Relaxed structures from a DFT study of the aqueous cleavage of the In-O bond of In(OH)2(H2O)-OZn(OH)(H2O)2 (a cluster model of an oxide of In, Ga, Zn or Sn, such as IGZO or ITO) by HCl; 3 further explicit waters, its parts already together

They can include metastable forms and fragments. Learned potentials proposed many of the starting structures.

The reactants' complex (1 Cl, 16 H, 1 In, 10 O and 1 Zn atoms, singlet), relaxed in B3LYP-D4 in a continuum of water:
29
pbc="F F F"
O 0.864 -2.899 -1.572
Zn 1.267 -1.035 -1.37
O 2.836 0.013 -2.12
O -0.218 0.18 -2.115
O 1.139 -0.759 0.599
In -0.85 -0.95 1.307
O -1.422 -1.785 3.085
O -2.049 -0.264 -0.277
O -0.841 -3.021 0.352
Cl 1.534 2.78 -1.896
O 1.636 1.963 1.115
O -0.77 1.193 2.102
O -2.832 2.128 0.602
H 0.507 -3.114 -2.446
H 2.599 0.981 -2.083
H 3.67 -0.084 -1.63
H -0.991 0.091 -1.472
H 0.1 1.112 -2.067
H -1.51 -1.086 3.75
H -2.679 -0.94 -0.571
H -0.184 -3.061 -0.44
H -0.575 -3.722 0.968
H 0.081 1.605 1.803
H 1.635 2.324 0.194
H 2.32 2.453 1.596
H -1.493 1.702 1.648
H 1.486 0.127 0.837
H -2.596 2.81 -0.045
H -2.662 1.258 0.144

The products' complex (1 Cl, 16 H, 1 In, 10 O and 1 Zn atoms, singlet), relaxed in B3LYP-D4 in a continuum of water:
29
pbc="F F F"
O 2.498 -2.608 1.66
Zn 1.185 -1.408 0.988
O 1.974 0.431 0.738
O -0.527 -1.187 2.082
O 0.306 -1.893 -0.801
In -0.912 1.615 -1.394
O 0.048 2.175 0.367
O -2.681 0.638 -0.951
O 0.339 0.241 -2.333
Cl -1.256 3.531 -2.825
O -2.27 -1.739 0.084
O 2.935 0.583 -1.774
O -1.05 1.359 2.652
H 2.131 -3.497 1.761
H 2.465 0.467 -0.128
H -2.508 -0.841 -0.305
H -1.288 -1.434 1.499
H -0.704 -0.241 2.359
H 1.259 1.134 0.638
H -3.243 1.2 -0.395
H 0.341 -1.117 -1.442
H 0.072 0.089 -3.253
H 0.359 3.093 0.331
H 2.002 0.452 -2.1
H -3.059 -2.297 0.021
H 3.422 -0.2 -2.073
H -0.658 -2.017 -0.621
H -0.654 1.758 1.827
H -0.526 1.712 3.387

An intermediate (1 Cl, 16 H, 1 In, 10 O and 1 Zn atoms, singlet), relaxed in B3LYP-D4 in a continuum of water:
29
pbc="F F F"
O -1.654 -1.487 2.101
Zn -0.476 -1.623 0.592
O 1.395 -0.894 0.895
O -0.015 -3.326 -0.409
O -1.309 -0.422 -0.765
In -1.336 1.668 -0.33
O -2.519 0.864 1.484
O 0.126 1.933 -1.857
O -0.359 2.778 1.156
Cl -3.312 2.718 -1.302
O 1.196 -2.35 -2.53
O 1.928 0.085 -1.544
O 1.063 1.096 2.614
H -2.191 -0.052 1.814
H 1.703 -0.498 0.035
H 1.349 -0.137 1.551
H -0.781 -3.871 -0.655
H 0.421 -3.039 -1.272
H -2.434 1.469 2.237
H 0.49 2.83 -1.821
H 0.255 3.398 0.733
H -1.172 -1.523 2.94
H 0.602 -2.219 -3.286
H 2.797 0.421 -1.806
H -0.899 -0.559 -1.633
H 1.265 0.847 -1.687
H 1.46 -1.437 -2.243
H 0.544 1.776 2.08
H 1.865 1.553 2.909

An intermediate (1 Cl, 16 H, 1 In, 10 O and 1 Zn atoms, singlet), relaxed in B3LYP-D4 in a continuum of water:
29
pbc="F F F"
O -0.225 2.694 -1.961
Zn -0.892 1.37 -0.778
O -2.347 1.497 0.589
O -1.359 -0.284 -1.88
O 0.454 0.453 0.48
In -0.31 -1.752 1.378
O 1.365 -1.45 2.573
O -1.954 -0.59 1.948
O -0.057 -2.142 -0.67
Cl -1.054 -3.998 2.118
O 1.462 1.186 2.806
O 1.68 1.265 -3.171
O 2.161 -0.587 -1.199
H 0.128 3.461 -1.488
H -2.272 0.632 1.166
H 1.247 0.171 -0.076
H -1.057 -0.22 -2.8
H -0.876 -1.089 -1.474
H -3.245 1.521 0.222
H -2.735 -1.139 2.11
H 1.477 -1.296 -1.222
H -0.277 -3.06 -0.888
H 1.36 -2.064 3.323
H 0.974 1.845 -2.756
H 0.805 1.512 3.439
H 1.299 0.958 -4.007
H 0.8 0.929 1.292
H 1.464 0.189 2.911
H 1.985 -0.01 -1.984
